Relaxed structures from a DFT study of the reaction Hf(NMe2)4 → Hf(NMe2)3* + NMe2* (dissociative adsorption) on bare β-Ga2O3(010)

They can include metastable forms and reference structures, such as a clean host or a free molecule. Learned potentials proposed many of the starting structures, and made any amorphous part.

A slab (8 C, 48 Ga, 24 H, 1 Hf, 4 N and 72 O atoms), relaxed in r2SCAN+rVV10 with the first 40 atoms held:
157
Lattice="11.595 0 0 -2.9132 11.8541 0 0 0 27.5" pbc="T T F"
O 1.456 0.069 6.014
O 7.253 0.069 6.014
O 1.499 3.641 6.036
O 7.296 3.641 6.036
O 4.134 3.983 6
O 9.931 3.983 6
O -1.263 7.878 6.001
O 4.535 7.878 6.001
O 1.372 8.219 6.035
O 7.17 8.219 6.035
O 1.416 11.791 6.014
O 7.213 11.791 6.014
Ga 1.415 1.8 6.404
Ga 7.212 1.8 6.404
Ga -0.049 4.481 6.366
Ga 5.748 4.481 6.366
Ga 2.92 7.38 6.366
Ga 8.718 7.38 6.366
Ga 1.456 10.06 6.404
Ga 7.253 10.06 6.404
Ga 4.34 0.983 7.488
Ga 10.137 0.983 7.488
Ga 3.006 4.064 7.47
Ga 8.803 4.064 7.47
Ga -0.135 7.796 7.471
Ga 5.663 7.796 7.471
Ga -1.469 10.877 7.488
Ga 4.329 10.877 7.488
O 0.099 5.854 7.574
O 5.896 5.854 7.574
O 2.772 6.006 7.574
O 8.57 6.006 7.574
O 0.068 2.008 7.723
O 5.866 2.008 7.723
O 2.818 2.07 7.684
O 8.616 2.07 7.684
O 0.053 9.79 7.684
O 5.85 9.79 7.684
O 2.803 9.852 7.722
O 8.6 9.852 7.722
O 4.18 4.097 9.038
O 9.981 4.09 9.039
O 4.46 7.793 9.04
O 1.508 0.007 9.064
O 4.299 0.001 9.118
O 10.108 0.016 9.116
O 1.547 3.889 9.113
O 7.361 3.88 9.105
O -1.343 7.804 9.067
O 7.091 7.984 9.101
Ga 0 4.927 9.183
Ga 5.808 4.909 9.184
Ga 2.848 6.938 9.194
Ga 8.63 6.934 9.197
O 1.293 7.999 9.179
Ga 1.578 9.961 9.207
Ga 7.323 9.97 9.238
O 4.362 11.792 9.153
Ga 1.331 1.915 9.259
Ga 7.149 1.86 9.257
Ga 3 4.005 10.522
Ga 8.77 4.012 10.513
Ga 5.66 7.829 10.509
Ga 4.331 1.052 10.642
O 8.564 2.045 10.615
O 2.801 2.066 10.579
Ga -0.218 7.82 10.562
Ga -1.488 10.883 10.563
Ga 10.095 1.011 10.674
O 5.959 1.865 10.743
O 2.793 5.937 10.708
O 5.865 5.938 10.677
O 0.064 5.957 10.696
O 8.707 5.964 10.728
O 0.066 9.775 10.701
O 5.911 9.781 10.672
O 8.563 9.928 10.714
O 2.733 9.952 10.748
Ga 4.363 10.84 10.746
O 0.14 1.83 10.751
O 1.493 3.796 12.047
O 10.034 3.907 11.959
O 4.249 3.986 12.015
O 4.455 7.885 12.036
O 7.28 3.888 12.072
O 7.256 7.953 12.1
Ga 1.413 10.019 12.104
O 4.306 0.049 12.229
Ga -0.024 4.846 12.205
O -1.339 11.826 12.156
O 7.093 11.833 12.235
Ga 5.783 4.969 12.289
Ga 2.959 6.871 12.31
O -1.188 7.9 12.291
Ga 7.386 9.922 12.301
Ga 1.151 1.87 12.42
Ga 6.988 1.906 12.397
Ga 8.787 6.91 12.357
O 4.369 11.777 12.365
O 1.535 8.105 12.468
Ga 2.912 4.076 13.321
Ga 8.745 4.107 13.308
Ga 5.803 7.713 13.334
Ga -1.429 10.471 13.352
O 8.557 2.31 13.619
Ga 0.162 7.451 13.615
Ga 4.216 1.163 13.746
O 2.732 2.271 13.677
O 5.953 9.505 13.679
O 8.622 9.82 13.749
Ga 9.949 1.097 13.752
O 5.805 1.962 13.811
O 0.032 5.681 13.764
O 2.874 5.806 13.774
O 8.728 5.821 13.801
O 5.804 5.997 13.783
O 0.273 10.032 13.756
O -0.003 1.777 13.859
Ga 4.773 10.874 13.935
O 3.217 10.18 14.636
N 8.893 0.063 15.135
H 1.769 1.075 15.329
H 7.434 10.387 15.374
N 3.769 0.277 15.518
H 7.434 1.569 15.464
N 0.452 8.024 15.475
Hf 1.522 10.031 15.463
H -1.537 8.81 15.585
H -1.075 11.175 15.602
C 2.32 0.283 15.846
H 2.242 6.918 15.76
C 8.137 0.968 16.035
H -1.401 7.106 15.993
C 6.817 11.038 15.986
H 0.775 6.013 16.086
C -0.899 8.076 16.087
H 5.514 1.224 16.241
C 1.242 6.995 16.192
C 4.459 1.156 16.493
H 4.04 2.167 16.46
H 8.823 1.631 16.573
H 6.187 10.432 16.647
H 7.456 11.667 16.617
H 7.604 0.362 16.777
H 2.186 0.402 16.924
H -0.828 8.326 17.15
H 3.888 9.6 17.215
H 1.31 7.266 17.251
H 4.349 0.76 17.505
N 1.829 9.95 17.483
C 3.157 9.706 18.019
H -0.138 10.281 18.155
C 0.859 10.062 18.547
H 3.185 8.783 18.618
H 3.486 10.529 18.672
H 0.787 9.136 19.137
H 1.12 10.868 19.25

A slab (48 Ga and 72 O atoms), relaxed in r2SCAN+rVV10 with the first 40 atoms held:
120
Lattice="11.595 0 0 -2.9132 11.8541 0 0 0 30" pbc="T T F"
O 1.456 0.069 6.014
O 7.253 0.069 6.014
O 1.499 3.641 6.036
O 7.296 3.641 6.036
O 4.134 3.983 6
O 9.931 3.983 6
O -1.263 7.878 6
O 4.535 7.878 6
O 1.372 8.219 6.035
O 7.17 8.219 6.035
O 1.416 11.791 6.014
O 7.213 11.791 6.014
Ga 1.415 1.8 6.404
Ga 7.213 1.8 6.404
Ga -0.049 4.481 6.366
Ga 5.748 4.481 6.366
Ga 2.92 7.38 6.366
Ga 8.718 7.38 6.366
Ga 1.456 10.06 6.404
Ga 7.253 10.06 6.404
Ga 4.34 0.983 7.488
Ga 10.137 0.983 7.488
Ga 3.006 4.064 7.47
Ga 8.803 4.064 7.47
Ga -0.135 7.796 7.471
Ga 5.663 7.796 7.471
Ga -1.469 10.877 7.488
Ga 4.329 10.877 7.488
O 0.099 5.854 7.574
O 5.896 5.854 7.574
O 2.772 6.006 7.574
O 8.57 6.006 7.574
O 0.068 2.008 7.723
O 5.866 2.008 7.723
O 2.818 2.07 7.684
O 8.616 2.07 7.684
O 0.053 9.79 7.684
O 5.85 9.79 7.684
O 2.803 9.852 7.723
O 8.6 9.852 7.723
O 1.494 0.001 9.09
O 4.291 0.006 9.09
O 7.291 0.001 9.09
O 10.089 0.006 9.09
O 1.56 3.879 9.128
O 7.357 3.879 9.128
O 4.184 4.072 9.06
O 9.982 4.072 9.06
O -1.313 7.789 9.06
O 4.484 7.789 9.06
O 1.311 7.981 9.128
O 7.109 7.982 9.128
Ga 1.327 1.908 9.245
Ga 7.124 1.908 9.245
Ga 0.006 4.921 9.195
Ga 5.804 4.921 9.195
Ga 2.865 6.94 9.195
Ga 8.662 6.939 9.195
Ga 1.544 9.953 9.245
Ga 7.342 9.952 9.245
Ga 4.322 1.013 10.604
Ga 10.119 1.013 10.603
Ga 3.002 4.025 10.553
Ga 8.8 4.025 10.553
Ga -0.131 7.835 10.553
Ga 5.667 7.835 10.554
Ga -1.451 10.847 10.603
Ga 4.346 10.848 10.604
O 0.144 1.861 10.738
O 5.942 1.861 10.739
O 2.768 2.055 10.67
O 8.566 2.055 10.669
O 0.037 5.928 10.708
O 2.834 5.932 10.708
O 5.835 5.928 10.708
O 8.631 5.932 10.708
O 0.102 9.805 10.67
O 5.9 9.806 10.67
O 2.727 9.999 10.738
O 8.524 9.999 10.738
O 1.508 3.862 12.115
O 4.261 3.925 12.075
O 7.305 3.861 12.116
O 10.058 3.925 12.075
O -1.39 7.935 12.075
O 4.408 7.935 12.075
O 1.363 7.999 12.116
O 7.16 7.998 12.115
O 4.227 0.079 12.224
O 10.025 0.079 12.223
O -1.356 11.781 12.223
O 4.441 11.781 12.224
Ga 1.321 1.868 12.328
Ga 7.118 1.869 12.33
Ga -0.012 4.951 12.31
Ga 5.785 4.951 12.31
Ga 2.883 6.909 12.31
Ga 8.68 6.91 12.31
Ga 1.55 9.992 12.329
Ga 7.346 9.992 12.328
Ga 4.377 1.451 13.432
Ga 10.174 1.452 13.431
Ga 2.913 4.134 13.393
Ga 8.711 4.134 13.393
Ga -0.043 7.726 13.393
Ga 5.755 7.726 13.393
Ga -1.507 10.409 13.431
Ga 4.292 10.409 13.432
O 0.195 1.944 13.799
O 5.992 1.943 13.8
O 2.831 2.295 13.763
O 8.629 2.295 13.763
O 2.872 5.863 13.783
O 8.67 5.864 13.783
O -0.001 5.997 13.783
O 5.796 5.997 13.783
O 0.039 9.566 13.763
O 5.837 9.565 13.763
O 2.676 9.917 13.8
O 8.473 9.916 13.799

A slab (8 C, 48 Ga, 24 H, 1 Hf, 4 N and 72 O atoms), relaxed in r2SCAN+rVV10 with the first 40 atoms held:
157
Lattice="11.595 0 0 -2.9132 11.8541 0 0 0 30" pbc="T T F"
O 1.456 0.069 6.014
O 7.253 0.069 6.014
O 1.499 3.641 6.036
O 7.296 3.641 6.036
O 4.134 3.983 6
O 9.931 3.983 6
O -1.263 7.878 6
O 4.535 7.878 6
O 1.372 8.219 6.035
O 7.17 8.219 6.035
O 1.416 11.791 6.014
O 7.213 11.791 6.014
Ga 1.415 1.8 6.404
Ga 7.213 1.8 6.404
Ga -0.049 4.481 6.366
Ga 5.748 4.481 6.366
Ga 2.92 7.38 6.366
Ga 8.718 7.38 6.366
Ga 1.456 10.06 6.404
Ga 7.253 10.06 6.404
Ga 4.34 0.983 7.488
Ga 10.137 0.983 7.488
Ga 3.006 4.064 7.47
Ga 8.803 4.064 7.47
Ga -0.135 7.796 7.471
Ga 5.663 7.796 7.471
Ga -1.469 10.877 7.488
Ga 4.329 10.877 7.488
O 0.099 5.854 7.574
O 5.896 5.854 7.574
O 2.772 6.006 7.574
O 8.57 6.006 7.574
O 0.068 2.008 7.723
O 5.866 2.008 7.723
O 2.818 2.07 7.684
O 8.616 2.07 7.684
O 0.053 9.79 7.684
O 5.85 9.79 7.684
O 2.803 9.852 7.723
O 8.6 9.852 7.723
O 4.189 4.073 9.04
O 4.489 7.799 9.041
O 1.497 0.001 9.073
O 4.291 0.008 9.113
O 1.56 3.89 9.089
O 7.352 3.882 9.128
O 9.973 4.09 9.06
O -1.306 7.783 9.117
O 7.123 7.979 9.127
O 4.361 11.817 9.136
O 7.184 11.847 9.074
Ga 1.337 1.912 9.225
Ga 0.005 4.927 9.186
Ga 5.803 4.919 9.19
Ga 8.671 6.917 9.222
Ga 2.862 6.969 9.17
O 1.299 7.991 9.152
Ga 7.344 9.949 9.247
Ga 1.552 9.958 9.232
Ga 7.122 1.878 9.259
Ga 2.996 4.034 10.512
Ga 8.767 4.004 10.539
Ga 5.679 7.843 10.521
Ga 10.107 1.032 10.56
O 2.769 2.054 10.63
O 8.554 2.052 10.616
Ga -0.133 7.812 10.639
Ga -1.46 10.846 10.571
Ga 4.314 1.02 10.652
O 0.128 1.893 10.692
O 5.927 1.874 10.744
O -0.005 5.902 10.725
O 2.799 5.946 10.66
O 5.884 5.946 10.684
O 0.093 9.785 10.705
O 5.911 9.813 10.678
O 2.732 9.952 10.738
O 8.533 9.981 10.747
Ga 4.347 10.845 10.702
O 8.684 5.938 10.771
O 1.53 3.857 11.996
O 4.254 4.02 12.007
O 4.42 7.893 12.007
O 7.245 3.848 12.147
O 9.988 3.788 12.07
O 7.212 8.008 12.127
O -1.368 11.821 12.149
O 4.276 0.045 12.232
O 9.993 0.12 12.19
Ga -0.056 4.788 12.232
O 1.331 7.959 12.194
Ga 1.51 9.974 12.225
Ga 1.334 1.892 12.265
Ga 5.775 5.008 12.302
Ga 2.902 6.897 12.252
O -1.274 7.939 12.328
Ga 7.321 10.023 12.335
O 4.352 11.798 12.326
Ga 6.924 1.884 12.407
Ga 8.735 6.943 12.378
Ga 10.114 1.576 13.311
Ga 2.917 4.128 13.309
Ga 5.75 7.776 13.333
Ga 8.656 4.13 13.398
Ga -1.492 10.471 13.378
O 2.785 2.323 13.643
Ga 0.116 7.438 13.585
Ga 4.202 1.156 13.734
O 0.155 1.995 13.715
O 2.822 5.861 13.738
O 5.824 9.604 13.654
O 2.708 9.715 13.746
O 8.551 2.305 13.831
O -0.066 5.666 13.767
O 8.645 5.849 13.822
O 5.761 6.053 13.787
O 0.185 10.021 13.809
O 8.503 9.966 13.795
Ga 4.323 10.665 13.781
O 5.812 1.904 13.856
H 1.651 0.77 14.822
N 0.56 8.026 15.402
Hf 1.592 10.079 15.428
N 3.665 0.275 15.475
C 2.177 0.238 15.621
H -1.44 8.782 15.567
H 7.05 1.184 15.661
N 3.952 10.931 15.665
H -1.121 11.069 15.723
H 2.388 7.002 15.75
H 0.96 5.996 15.878
H -1.26 7.082 15.99
H 4.279 8.851 16.042
C 1.355 6.99 16.101
C -0.774 8.064 16.055
H 5.734 9.844 16.135
C 7.35 0.33 16.267
H 8.447 0.324 16.322
H 5.233 1.475 16.251
H 3.632 2.192 16.384
C 4.662 9.831 16.356
H 1.883 0.748 16.54
C 4.194 1.256 16.463
H -0.67 8.331 17.109
H 1.313 7.171 17.176
H 6.971 0.432 17.291
H 4.526 9.928 17.432
H 4.1 0.876 17.482
N 1.579 9.838 17.51
H -0.248 10.916 17.66
H 3.129 8.454 17.93
C 0.478 10.394 18.281
C 2.398 9.079 18.437
H -0.07 9.61 18.825
H 1.775 8.41 19.049
H 0.835 11.108 19.041
H 2.935 9.734 19.141

A slab (8 C, 48 Ga, 24 H, 1 Hf, 4 N and 72 O atoms), relaxed in r2SCAN+rVV10 with the first 40 atoms held:
157
Lattice="11.595 0 0 -2.9132 11.8541 0 0 0 30" pbc="T T F"
O 1.456 0.069 6.014
O 7.253 0.069 6.014
O 1.499 3.641 6.036
O 7.296 3.641 6.036
O 4.134 3.983 6
O 9.931 3.983 6
O -1.263 7.878 6
O 4.535 7.878 6
O 1.372 8.219 6.035
O 7.17 8.219 6.035
O 1.416 11.791 6.014
O 7.213 11.791 6.014
Ga 1.415 1.8 6.404
Ga 7.213 1.8 6.404
Ga -0.049 4.481 6.366
Ga 5.748 4.481 6.366
Ga 2.92 7.38 6.366
Ga 8.718 7.38 6.366
Ga 1.456 10.06 6.404
Ga 7.253 10.06 6.404
Ga 4.34 0.983 7.488
Ga 10.137 0.983 7.488
Ga 3.006 4.064 7.47
Ga 8.803 4.064 7.47
Ga -0.135 7.796 7.471
Ga 5.663 7.796 7.471
Ga -1.469 10.877 7.488
Ga 4.329 10.877 7.488
O 0.099 5.854 7.574
O 5.896 5.854 7.574
O 2.772 6.006 7.574
O 8.57 6.006 7.574
O 0.068 2.008 7.723
O 5.866 2.008 7.723
O 2.818 2.07 7.684
O 8.616 2.07 7.684
O 0.053 9.79 7.684
O 5.85 9.79 7.684
O 2.803 9.852 7.723
O 8.6 9.852 7.723
O 4.181 4.066 9.043
O 4.491 7.797 9.043
O 1.5 0.007 9.063
O 4.291 0.01 9.111
O 1.547 3.887 9.096
O 7.35 3.883 9.132
O 9.971 4.097 9.063
O -1.305 7.784 9.116
O 1.303 7.991 9.147
O 7.12 7.976 9.123
O 4.362 11.817 9.139
O 7.184 11.846 9.075
Ga 1.329 1.915 9.231
Ga 0 4.938 9.193
Ga 5.795 4.913 9.188
Ga 8.669 6.919 9.223
Ga 2.867 6.966 9.17
Ga 7.341 9.947 9.245
Ga 1.553 9.962 9.226
Ga 7.121 1.879 9.266
Ga 2.982 4.019 10.516
Ga 8.768 4.01 10.543
Ga 5.684 7.835 10.525
Ga 10.1 1.028 10.565
O 2.761 2.041 10.636
O 8.558 2.058 10.613
Ga -0.118 7.822 10.624
Ga -1.473 10.867 10.562
Ga 4.31 1.017 10.653
O 0.137 1.852 10.71
O -0.021 5.918 10.732
O 2.786 5.933 10.651
O 5.877 5.936 10.684
O 0.085 9.786 10.692
O 5.905 9.814 10.678
O 2.73 9.955 10.731
O 8.53 9.973 10.741
Ga 4.342 10.849 10.709
O 5.928 1.862 10.756
O 8.69 5.952 10.78
O 1.511 3.842 11.998
O 4.243 4.016 12.009
O 4.406 7.882 12.002
O 9.983 3.808 12.07
O 7.184 7.991 12.103
O 4.248 0.033 12.225
O 9.974 0.115 12.193
O 7.231 3.839 12.158
Ga -0.056 4.799 12.243
Ga 2.897 6.875 12.243
O 1.331 7.95 12.169
Ga 1.503 9.976 12.211
O -1.39 11.732 12.191
Ga 1.325 1.832 12.297
Ga 5.766 5.002 12.304
Ga 7.281 10.022 12.327
O 4.346 11.788 12.344
Ga 6.911 1.874 12.432
Ga 8.727 6.962 12.387
O -1.306 8.045 12.372
Ga -1.519 10.175 13.226
Ga 10.102 1.553 13.332
Ga 2.897 4.114 13.303
Ga 5.737 7.767 13.329
Ga 8.651 4.13 13.394
O 2.776 2.306 13.624
Ga 0.163 7.5 13.608
O 5.797 9.594 13.634
Ga 4.181 1.126 13.74
O 0.132 2.019 13.721
O -0.097 5.733 13.746
O 2.794 5.85 13.735
O 2.664 9.747 13.731
O 8.542 2.303 13.833
O 8.629 5.853 13.818
O 5.74 6.046 13.79
O 0.163 9.882 13.798
O 8.45 9.908 13.781
Ga 4.294 10.641 13.791
O 5.803 1.851 13.88
H 1.713 1.14 15.181
H -1.234 11.232 15.318
Hf 1.556 10.043 15.446
N 3.65 0.245 15.455
N 0.556 7.974 15.495
H -1.508 8.553 15.627
C 2.175 0.284 15.674
H -1.223 6.807 15.696
H 4.165 8.616 15.715
N 3.927 10.734 15.708
H 7.195 0.957 15.809
H 2.435 7.03 15.784
H 1.056 5.975 16.005
C -0.832 7.781 16.012
H 5.637 9.508 16.113
C 1.42 6.991 16.181
C 4.55 9.497 16.244
H 5.289 1.334 16.26
C 7.432 0.054 16.374
H 3.733 2.15 16.388
H 5.612 11.809 16.412
C 4.234 1.178 16.456
H 1.976 0.341 16.745
H -0.847 7.815 17.102
H -0.519 9.961 17.147
H 1.429 7.206 17.255
H 4.328 9.358 17.3
H 7.074 0.17 17.401
H 4.1 0.781 17.464
N 1.57 10.075 17.519
C 0.192 10.024 17.976
H 3.437 10.435 18.437
H 0.001 9.156 18.625
H -0.073 10.924 18.552
C 2.4 10.249 18.688
H 2.363 9.368 19.347
H 2.055 11.104 19.29

A slab (8 C, 48 Ga, 24 H, 1 Hf, 4 N and 72 O atoms), relaxed in r2SCAN+rVV10 with the first 40 atoms held:
157
Lattice="11.595 0 0 -2.9132 11.8541 0 0 0 30" pbc="T T F"
O 1.456 0.069 6.014
O 7.253 0.069 6.014
O 1.499 3.641 6.036
O 7.296 3.641 6.036
O 4.134 3.983 6
O 9.931 3.983 6
O -1.263 7.878 6
O 4.535 7.878 6
O 1.372 8.219 6.035
O 7.17 8.219 6.035
O 1.416 11.791 6.014
O 7.213 11.791 6.014
Ga 1.415 1.8 6.404
Ga 7.213 1.8 6.404
Ga -0.049 4.481 6.366
Ga 5.748 4.481 6.366
Ga 2.92 7.38 6.366
Ga 8.718 7.38 6.366
Ga 1.456 10.06 6.404
Ga 7.253 10.06 6.404
Ga 4.34 0.983 7.488
Ga 10.137 0.983 7.488
Ga 3.006 4.064 7.47
Ga 8.803 4.064 7.47
Ga -0.135 7.796 7.471
Ga 5.663 7.796 7.471
Ga -1.469 10.877 7.488
Ga 4.329 10.877 7.488
O 0.099 5.854 7.574
O 5.896 5.854 7.574
O 2.772 6.006 7.574
O 8.57 6.006 7.574
O 0.068 2.008 7.723
O 5.866 2.008 7.723
O 2.818 2.07 7.684
O 8.616 2.07 7.684
O 0.053 9.79 7.684
O 5.85 9.79 7.684
O 2.803 9.852 7.723
O 8.6 9.852 7.723
O 1.485 0.016 9.071
O 7.286 0.001 9.092
O 10.093 0.005 9.093
O 1.567 3.905 9.132
O 7.36 3.89 9.129
O 4.173 4.099 9.099
O 9.98 4.084 9.059
O -1.303 7.761 9.098
O 4.486 7.776 9.06
O 1.304 7.955 9.132
O 7.106 7.97 9.129
O 1.386 11.845 9.071
Ga 1.336 1.935 9.237
Ga 7.129 1.914 9.244
Ga 0.009 4.927 9.192
Ga 5.801 4.927 9.203
Ga 2.861 6.933 9.192
Ga 8.665 6.933 9.203
Ga 1.535 9.926 9.237
Ga 7.337 9.947 9.244
Ga 4.32 1.052 10.541
Ga 8.804 4.029 10.549
Ga 5.662 7.831 10.549
Ga -1.449 10.808 10.541
Ga 10.135 1.044 10.584
O 2.783 2.094 10.618
Ga 3.005 4.051 10.629
Ga -0.135 7.809 10.629
O 0.088 9.766 10.618
Ga 4.331 10.816 10.584
O 5.934 1.908 10.727
O 0.13 1.951 10.713
O 8.565 2.069 10.668
O 0.042 5.9 10.733
O 5.84 5.93 10.729
O 8.626 5.931 10.729
O 2.828 5.96 10.733
O 5.901 9.792 10.668
O 2.741 9.91 10.713
O 8.531 9.952 10.727
O 4.284 0.026 12.076
O 10.054 3.918 12.085
O 4.411 7.942 12.085
O -1.413 11.835 12.076
O 10.029 0.087 12.187
O 1.578 3.864 12.2
O 7.282 3.852 12.152
O 4.227 4.006 12.2
O -1.356 7.854 12.2
O 1.292 7.996 12.2
O 7.184 8.009 12.152
O 4.436 11.774 12.187
Ga 1.348 1.873 12.287
Ga 7.1 1.856 12.322
Ga 0.022 4.889 12.294
Ga 5.784 4.972 12.341
Ga 8.682 6.889 12.341
Ga 2.849 6.972 12.294
Ga 1.522 9.988 12.287
Ga 7.365 10.005 12.322
Ga 4.404 1.265 13.392
Ga 10.179 1.439 13.413
Ga 8.704 4.093 13.399
Ga 5.761 7.767 13.399
Ga 4.286 10.422 13.413
Ga -1.533 10.596 13.392
O 2.83 2.033 13.547
O 0.041 9.828 13.547
Ga 2.959 4.009 13.607
Ga -0.088 7.851 13.606
O 5.983 1.84 13.812
O 0.198 1.938 13.779
O 8.621 2.258 13.762
O 8.675 5.821 13.807
O 0.112 5.898 13.799
O 2.759 5.962 13.799
O 5.791 6.039 13.807
O 5.844 9.602 13.762
O 2.673 9.921 13.778
O 8.483 10.02 13.812
H 10.425 4.366 15.169
H 4.042 7.492 15.168
H 4.644 5.218 15.542
Hf 1.435 5.931 15.517
H 9.821 6.642 15.54
N 0.009 7.808 15.55
N 2.86 4.053 15.55
H 1.439 2.505 15.809
H 1.43 9.356 15.81
H 4.888 3.509 15.933
H -2.019 8.351 15.932
H 3.116 2.015 16.092
C 4.214 4.367 16.066
C -1.344 7.493 16.064
H -0.247 9.845 16.092
C 2.394 2.831 16.216
C -1.012 4.129 16.225
C 3.882 7.732 16.224
C 0.475 9.03 16.216
H 10.695 3.037 16.321
H 3.77 8.824 16.317
N 0.157 4.835 16.703
N 2.714 7.027 16.702
H 9.674 4.421 16.775
H 4.79 7.442 16.776
H 4.156 4.598 17.135
H -1.287 7.262 17.134
H 2.296 3.018 17.288
H 0.572 8.842 17.288
C 0.364 4.535 18.106
C 2.506 7.327 18.105
H 0.322 3.452 18.298
H 2.547 8.41 18.295
H 1.339 4.885 18.451
H 1.532 6.976 18.451
H -0.406 5.003 18.739
H 3.278 6.862 18.738

A slab (8 C, 48 Ga, 24 H, 1 Hf, 4 N and 72 O atoms), relaxed in r2SCAN+rVV10 with the first 40 atoms held:
157
Lattice="11.595 0 0 -2.9132 11.8541 0 0 0 30" pbc="T T F"
O 1.456 0.069 6.014
O 7.253 0.069 6.014
O 1.499 3.641 6.036
O 7.296 3.641 6.036
O 4.134 3.983 6
O 9.931 3.983 6
O -1.263 7.878 6
O 4.535 7.878 6
O 1.372 8.219 6.035
O 7.17 8.219 6.035
O 1.416 11.791 6.014
O 7.213 11.791 6.014
Ga 1.415 1.8 6.404
Ga 7.213 1.8 6.404
Ga -0.049 4.481 6.366
Ga 5.748 4.481 6.366
Ga 2.92 7.38 6.366
Ga 8.718 7.38 6.366
Ga 1.456 10.06 6.404
Ga 7.253 10.06 6.404
Ga 4.34 0.983 7.488
Ga 10.137 0.983 7.488
Ga 3.006 4.064 7.47
Ga 8.803 4.064 7.47
Ga -0.135 7.796 7.471
Ga 5.663 7.796 7.471
Ga -1.469 10.877 7.488
Ga 4.329 10.877 7.488
O 0.099 5.854 7.574
O 5.896 5.854 7.574
O 2.772 6.006 7.574
O 8.57 6.006 7.574
O 0.068 2.008 7.723
O 5.866 2.008 7.723
O 2.818 2.07 7.684
O 8.616 2.07 7.684
O 0.053 9.79 7.684
O 5.85 9.79 7.684
O 2.803 9.852 7.723
O 8.6 9.852 7.723
O 4.189 4.073 9.04
O 4.488 7.799 9.041
O 1.497 0.001 9.073
O 4.29 0.008 9.113
O 1.559 3.89 9.09
O 7.352 3.882 9.128
O 9.973 4.09 9.06
O -1.306 7.783 9.117
O 7.123 7.978 9.128
O 4.361 11.817 9.136
O 7.184 11.846 9.074
Ga 1.336 1.912 9.225
Ga 0.004 4.928 9.187
Ga 5.802 4.918 9.19
Ga 8.671 6.917 9.222
Ga 2.862 6.969 9.17
O 1.299 7.991 9.152
Ga 7.344 9.949 9.247
Ga 1.552 9.958 9.232
Ga 7.122 1.878 9.259
Ga 2.996 4.033 10.512
Ga 8.766 4.004 10.539
Ga 5.679 7.843 10.521
Ga 10.107 1.032 10.56
O 2.768 2.054 10.63
O 8.554 2.052 10.616
Ga -0.133 7.813 10.639
Ga -1.461 10.847 10.57
Ga 4.313 1.02 10.652
O 0.128 1.892 10.692
O 5.927 1.874 10.744
O -0.006 5.902 10.726
O 2.798 5.946 10.659
O 5.883 5.946 10.684
O 0.092 9.785 10.705
O 5.911 9.813 10.678
O 2.732 9.952 10.738
O 8.533 9.981 10.747
Ga 4.347 10.845 10.703
O 8.683 5.938 10.771
O 1.529 3.856 11.995
O 4.253 4.02 12.007
O 4.419 7.893 12.007
O 7.243 3.847 12.148
O 9.987 3.788 12.07
O 7.21 8.008 12.126
O -1.369 11.818 12.15
O 4.275 0.044 12.231
O 9.992 0.12 12.19
Ga -0.057 4.787 12.232
O 1.331 7.958 12.194
Ga 1.511 9.974 12.225
Ga 1.333 1.89 12.266
Ga 5.774 5.008 12.302
Ga 2.902 6.896 12.252
O -1.275 7.943 12.329
Ga 7.319 10.023 12.335
O 4.352 11.799 12.326
Ga 6.922 1.883 12.408
Ga 8.734 6.944 12.378
Ga 10.112 1.577 13.311
Ga 2.915 4.128 13.308
Ga 5.749 7.777 13.333
Ga 8.655 4.13 13.398
Ga -1.492 10.461 13.372
O 2.783 2.322 13.642
Ga 0.117 7.439 13.585
Ga 4.2 1.155 13.734
O 0.154 1.997 13.714
O 2.819 5.86 13.738
O 5.822 9.604 13.654
O 2.708 9.715 13.746
O 8.55 2.305 13.831
O -0.068 5.667 13.767
O 8.643 5.85 13.822
O 5.759 6.053 13.787
O 0.185 10.018 13.808
O 8.501 9.963 13.794
Ga 4.322 10.666 13.782
O 5.81 1.902 13.857
H 1.649 0.774 14.823
N 0.562 8.025 15.403
Hf 1.591 10.078 15.429
N 3.662 0.274 15.474
C 2.173 0.235 15.619
H -1.44 8.778 15.57
H 7.044 1.184 15.662
N 3.952 10.931 15.666
H -1.125 11.066 15.712
H 2.393 7.007 15.75
H 0.967 5.996 15.877
H -1.257 7.077 15.989
H 4.283 8.852 16.044
C 1.359 6.991 16.101
C -0.773 8.059 16.056
H 5.736 9.849 16.138
C 7.344 0.331 16.269
H 8.441 0.328 16.326
H 5.226 1.478 16.252
H 3.623 2.19 16.383
C 4.664 9.833 16.358
H 1.88 0.737 16.543
C 4.187 1.256 16.463
H -0.669 8.324 17.111
H 1.318 7.171 17.176
H 6.963 0.432 17.292
H 4.526 9.93 17.434
H 4.094 0.876 17.482
N 1.58 9.837 17.51
H -0.252 10.906 17.652
H 3.132 8.457 17.934
C 0.476 10.392 18.277
C 2.399 9.081 18.439
H -0.07 9.607 18.824
H 0.827 11.111 19.034
H 1.775 8.412 19.051
H 2.934 9.738 19.143
